Relaxed crystal structures

TmAgSi (P-62m), relaxed in r2SCAN:
{"group": "P-62m", "cell": {"a": 6.943, "c": 4.134}, "sites": [["Tm", "3f", 0.4188, 0, 0], ["Ag", "3g", 0.7487, 0, 0.5], ["Si", "1a", 0, 0, 0], ["Si", "2d", "1/3", "2/3", 0.5]]}

TmAuIn (P-62m), relaxed in r2SCAN:
{"group": "P-62m", "cell": {"a": 7.685, "c": 3.865}, "sites": [["Tm", "3f", 0.4022, 0, 0], ["In", "3g", 0.7358, 0, 0.5], ["Au", "1a", 0, 0, 0], ["Au", "2d", "1/3", "2/3", 0.5]]}

Tm6FeBi2 (P-62m), relaxed in r2SCAN:
{"group": "P-62m", "cell": {"a": 8.171, "c": 4.146}, "sites": [["Tm", "3f", 0.3912, 0, 0], ["Tm", "3g", 0.7669, 0, 0.5], ["Fe", "1a", 0, 0, 0], ["Bi", "2d", "1/3", "2/3", 0.5]]}

Tm6AuBi2 (P-62m), relaxed in r2SCAN:
{"group": "P-62m", "cell": {"a": 8.253, "c": 4.151}, "sites": [["Tm", "3f", 0.3982, 0, 0], ["Tm", "3g", 0.7575, 0, 0.5], ["Au", "1a", 0, 0, 0], ["Bi", "2d", "1/3", "2/3", 0.5]]}

La3Tm3AuBi2 (P-62m), relaxed in r2SCAN:
{"group": "P-62m", "cell": {"a": 8.422, "c": 4.488}, "sites": [["La", "3f", 0.3931, 0, 0], ["Tm", "3g", 0.7673, 0, 0.5], ["Au", "1a", 0, 0, 0], ["Bi", "2d", "1/3", "2/3", 0.5]]}

TmRhBi (P-62m), relaxed in r2SCAN:
{"group": "P-62m", "cell": {"a": 7.557, "c": 3.922}, "sites": [["Tm", "3f", 0.3977, 0, 0], ["Bi", "3g", 0.732, 0, 0.5], ["Rh", "1a", 0, 0, 0], ["Rh", "2d", "1/3", "2/3", 0.5]]}

Tm6MnBi2 (P-62m), relaxed in r2SCAN:
{"group": "P-62m", "cell": {"a": 8.099, "c": 4.321}, "sites": [["Tm", "3f", 0.3949, 0, 0], ["Tm", "3g", 0.7649, 0, 0.5], ["Mn", "1a", 0, 0, 0], ["Bi", "2d", "1/3", "2/3", 0.5]]}

Nd3Tm3AuBi2 (P-62m), relaxed in r2SCAN:
{"group": "P-62m", "cell": {"a": 8.423, "c": 4.324}, "sites": [["Nd", "3f", 0.4034, 0, 0], ["Tm", "3g", 0.7636, 0, 0.5], ["Au", "1a", 0, 0, 0], ["Bi", "2d", "1/3", "2/3", 0.5]]}

Pr3Tm3AuBi2 (P-62m), relaxed in r2SCAN:
{"group": "P-62m", "cell": {"a": 8.454, "c": 4.358}, "sites": [["Pr", "3f", 0.4036, 0, 0], ["Tm", "3g", 0.7647, 0, 0.5], ["Au", "1a", 0, 0, 0], ["Bi", "2d", "1/3", "2/3", 0.5]]}

Gd3Tm3AuBi2 (P-62m), relaxed in r2SCAN:
{"group": "P-62m", "cell": {"a": 8.348, "c": 4.23}, "sites": [["Gd", "3f", 0.406, 0, 0], ["Tm", "3g", 0.7602, 0, 0.5], ["Au", "1a", 0, 0, 0], ["Bi", "2d", "1/3", "2/3", 0.5]]}

Tm3Lu3AuBi2 (P-62m), relaxed in r2SCAN:
{"group": "P-62m", "cell": {"a": 8.198, "c": 4.161}, "sites": [["Tm", "3f", 0.3973, 0, 0], ["Lu", "3g", 0.7582, 0, 0.5], ["Au", "1a", 0, 0, 0], ["Bi", "2d", "1/3", "2/3", 0.5]]}

Tm3Lu3PtBi2 (P-62m), relaxed in r2SCAN:
{"group": "P-62m", "cell": {"a": 8.2, "c": 4.102}, "sites": [["Tm", "3f", 0.3923, 0, 0], ["Lu", "3g", 0.7617, 0, 0.5], ["Pt", "1a", 0, 0, 0], ["Bi", "2d", "1/3", "2/3", 0.5]]}
